Relaxed surfaces of AlCFeMn2 (P4/mmm)

Miller indices refer to the conventional cell with roughly a = 3.9 Å, c = 3.8 Å. A slab's termination, or an adsorbate's site, needn't be the most stable one. Unless it was free, the lattice is the bulk crystal's, which may come from another functional.

A (100) slab (8 Al, 8 C, 8 Fe and 16 Mn atoms), relaxed in RPBE with the first 20 atoms held:
40
Lattice="5.3417 0 0 0.0447 10.8922 0 0 0 20.0613" pbc="T T F"
Mn 2.632 0.3 5.822
Mn 5.343 3.076 5.787
Mn 2.654 5.746 5.822
Mn 5.366 8.522 5.787
Al 5.306 0.26 6.018
Al 2.68 3.038 5.977
Al 5.328 5.706 6.018
Al 2.702 8.484 5.977
C 2.66 0.248 7.818
Fe 1.353 1.635 7.785
Mn 3.997 1.613 7.8
C 5.342 2.971 7.818
Mn 1.346 4.329 7.835
C 2.682 5.694 7.818
Fe 1.375 7.081 7.785
Mn 4.019 7.059 7.8
C 5.364 8.417 7.818
Mn 1.368 9.775 7.835
Fe 3.99 4.308 7.851
Fe 4.012 9.754 7.851
Mn 2.616 0.188 9.731
Al 5.308 0.222 9.66
Al 2.665 2.93 9.684
Mn 5.339 2.937 9.748
Mn 2.638 5.634 9.731
Al 5.33 5.669 9.66
Al 2.688 8.376 9.684
Mn 5.361 8.383 9.748
Fe 1.3 1.539 11.409
Fe 4.032 4.304 11.418
Fe 1.323 6.985 11.409
Fe 4.054 9.75 11.418
Mn 3.976 1.571 11.559
Mn 1.321 4.287 11.587
Mn 3.998 7.017 11.559
Mn 1.343 9.733 11.587
C 2.657 0.198 11.832
C 5.329 2.915 11.81
C 2.679 5.644 11.832
C 5.351 8.362 11.81

A (100) slab with H added as an adsorbate (8 Al, 8 C, 8 Fe, 1 H and 16 Mn atoms, net moment 0.6 μB), relaxed in RPBE with the first 20 atoms held:
41
Lattice="5.3417 0 0 0.0447 10.8922 0 0 0 20.0613" pbc="T T F"
C 2.679 0.186 5.721
C 2.701 5.632 5.721
C 5.352 2.906 5.751
C 5.375 8.352 5.751
Mn 4.001 1.56 5.976
Mn 1.342 4.277 5.964
Mn 4.023 7.006 5.976
Mn 1.364 9.723 5.964
Fe 1.322 1.528 6.133
Fe 4.052 4.292 6.134
Fe 1.344 6.974 6.133
Fe 4.075 9.738 6.134
Mn 2.653 0.182 7.834
Al 2.673 2.897 7.816
Mn 5.353 2.938 7.832
Mn 2.676 5.628 7.834
Al 2.695 8.343 7.816
Mn 5.375 8.384 7.832
Al 5.333 0.223 7.851
Al 5.356 5.669 7.851
Fe 4.076 9.801 9.642
Mn 1.362 4.325 9.694
Fe 4.009 4.315 9.665
Fe 1.352 7.032 9.69
Mn 1.432 9.738 9.729
C 2.688 0.248 9.762
Fe 1.366 1.619 9.768
Mn 4.04 1.607 9.793
C 0.023 2.978 9.768
C 2.698 5.696 9.785
Mn 4.024 7.088 9.805
C 0.046 8.422 9.79
Al 5.216 5.608 11.523
Al 5.298 0.155 11.572
Al 2.724 3.132 11.589
Al 2.943 8.616 11.609
Mn 2.579 0.446 11.742
Mn 0.063 2.973 11.794
Mn 2.468 5.993 11.751
Mn 0.346 8.293 11.782
H 1.846 7.635 12.732

A (100) slab (8 Al, 8 C, 8 Fe and 16 Mn atoms), relaxed in RPBE with the first 20 atoms held:
40
Lattice="5.3417 0 0 0.0447 10.8922 0 0 0 20.0613" pbc="T T F"
C 2.679 0.186 5.721
C 2.701 5.632 5.721
C 5.352 2.906 5.751
C 5.375 8.352 5.751
Mn 4.001 1.56 5.976
Mn 1.342 4.277 5.964
Mn 4.023 7.006 5.976
Mn 1.364 9.723 5.964
Fe 1.322 1.528 6.133
Fe 4.052 4.292 6.134
Fe 1.344 6.974 6.133
Fe 4.075 9.738 6.134
Mn 2.653 0.182 7.834
Al 2.673 2.897 7.816
Mn 5.353 2.938 7.832
Mn 2.676 5.628 7.834
Al 2.695 8.343 7.816
Mn 5.375 8.384 7.832
Al 5.333 0.223 7.851
Al 5.356 5.669 7.851
Mn 1.369 4.323 9.683
Fe 4.024 4.318 9.672
Mn 1.392 9.77 9.683
Fe 4.047 9.764 9.672
C 2.687 0.24 9.757
Fe 1.353 1.603 9.785
Mn 4.031 1.612 9.784
C 0.025 2.977 9.764
C 2.709 5.686 9.757
Fe 1.376 7.05 9.784
Mn 4.053 7.058 9.784
C 0.047 8.423 9.764
Al 5.342 0.256 11.542
Al 0.025 5.704 11.541
Al 2.696 3.028 11.567
Al 2.717 8.474 11.567
Mn 2.669 0.27 11.746
Mn 2.692 5.716 11.745
Mn 0.022 3.09 11.782
Mn 0.044 8.535 11.782
